Relaxed crystal structures

Fe4GeSi (P4/nmm), relaxed in r2SCAN:
{"group": "P4/nmm", "origin": 1, "cell": {"a": 4.22, "c": 7.965}, "sites": [["Ge", "2c", 0, 0.5, -0.008], ["Fe", "4f", 0, 0, 0.1707], ["Si", "2c", 0, 0.5, 0.3425], ["Fe", "2c", 0, 0.5, 0.6654], ["Fe", "2b", 0, 0, 0.5]]}

Fe2Cu2Si (Cmcm), relaxed in r2SCAN:
{"group": "Cmcm", "cell": {"a": 4.031, "b": 14.123, "c": 4.037}, "sites": [["Fe", "4c", 0, 0.2502, 0.25], ["Cu", "4c", 0, 0.448, 0.25], ["Cu", "4c", 0, 0.0523, 0.25], ["Si", "4c", 0, 0.846, 0.25], ["Fe", "4c", 0, 0.6542, 0.25]]}

Fe7Cu4Si3 (Cmmm), relaxed in r2SCAN:
{"group": "Cmmm", "cell": {"a": 4.009, "b": 19.828, "c": 4.007}, "sites": [["Si", "2a", 0, 0, 0], ["Fe", "2c", 0.5, 0, 0.5], ["Fe", "4i", 0, 0.4287, 0], ["Fe", "4j", 0, 0.0711, 0.5], ["Fe", "4i", 0, 0.1384, 0], ["Si", "4j", 0, 0.3615, 0.5], ["Cu", "4i", 0, 0.2876, 0], ["Cu", "4j", 0, 0.2123, 0.5]]}

Fe7Cu6Si3 (P4/mmm), relaxed in r2SCAN:
{"group": "P4/mmm", "cell": {"a": 3.978, "c": 11.517}, "sites": [["Si", "1a", 0, 0, 0], ["Fe", "1c", 0.5, 0.5, 0], ["Fe", "4i", 0, 0.5, 0.1236], ["Fe", "2g", 0, 0, 0.241], ["Si", "2h", 0.5, 0.5, 0.2421], ["Cu", "4i", 0, 0.5, 0.3704], ["Cu", "1b", 0, 0, 0.5], ["Cu", "1d", 0.5, 0.5, 0.5]]}

Fe13Cu2Si4 (Cmcm), relaxed in r2SCAN:
{"group": "Cmcm", "cell": {"a": 3.824, "b": 59.129, "c": 3.825}, "sites": [["Fe", "4c", 0, 0.25, 0.25], ["Fe", "4c", 0, 0.3019, 0.25], ["Fe", "4c", 0, 0.1981, 0.25], ["Fe", "4c", 0, 0.3538, 0.25], ["Fe", "4c", 0, 0.1462, 0.25], ["Fe", "4c", 0, 0.4055, 0.25], ["Fe", "4c", 0, 0.0945, 0.25], ["Fe", "4c", 0, 0.4583, 0.25], ["Fe", "4c", 0, 0.0416, 0.25], ["Si", "4c", 0, 0.7759, 0.25], ["Fe", "4c", 0, 0.8278, 0.25], ["Si", "4c", 0, 0.8799, 0.25], ["Fe", "4c", 0, 0.9309, 0.25], ["Fe", "4c", 0, 0.7241, 0.25], ["Si", "4c", 0, 0.6722, 0.25], ["Fe", "4c", 0, 0.6202, 0.25], ["Si", "4c", 0, 0.5694, 0.25], ["Cu", "4c", 0, 0.9864, 0.25], ["Cu", "4c", 0, 0.5132, 0.25]]}

Fe13Cu2Si4 (Cmmm), relaxed in r2SCAN:
{"group": "Cmmm", "cell": {"a": 4.005, "b": 53.535, "c": 4.001}, "sites": [["Fe", "2a", 0, 0, 0], ["Fe", "2c", 0.5, 0, 0.5], ["Fe", "4i", 0, 0.4735, 0], ["Fe", "4j", 0, 0.0265, 0.5], ["Fe", "4i", 0, 0.0535, 0], ["Si", "4j", 0, 0.4468, 0.5], ["Fe", "4i", 0, 0.4207, 0], ["Fe", "4j", 0, 0.0793, 0.5], ["Si", "4i", 0, 0.1054, 0], ["Fe", "4j", 0, 0.3947, 0.5], ["Fe", "4i", 0, 0.3686, 0], ["Fe", "4j", 0, 0.1314, 0.5], ["Fe", "4i", 0, 0.1572, 0], ["Si", "4j", 0, 0.3425, 0.5], ["Fe", "4i", 0, 0.3163, 0], ["Fe", "4j", 0, 0.1838, 0.5], ["Si", "4i", 0, 0.2086, 0], ["Fe", "4j", 0, 0.2914, 0.5], ["Cu", "4i", 0, 0.264, 0], ["Cu", "4j", 0, 0.2361, 0.5]]}

Fe13Cu2Si4 (R-3m), relaxed in r2SCAN:
{"group": "R-3m", "cell": {"a": 4.001, "c": 46.593}, "sites": [["Fe", "3a", 0, 0, 0], ["Si", "6c", 0, 0, 0.0542], ["Fe", "6c", 0, 0, 0.1069], ["Fe", "6c", 0, 0, 0.1592], ["Si", "6c", 0, 0, 0.212], ["Fe", "6c", 0, 0, 0.263], ["Fe", "6c", 0, 0, 0.3149], ["Fe", "6c", 0, 0, 0.3679], ["Fe", "6c", 0, 0, 0.42], ["Cu", "6c", 0, 0, 0.4731]]}
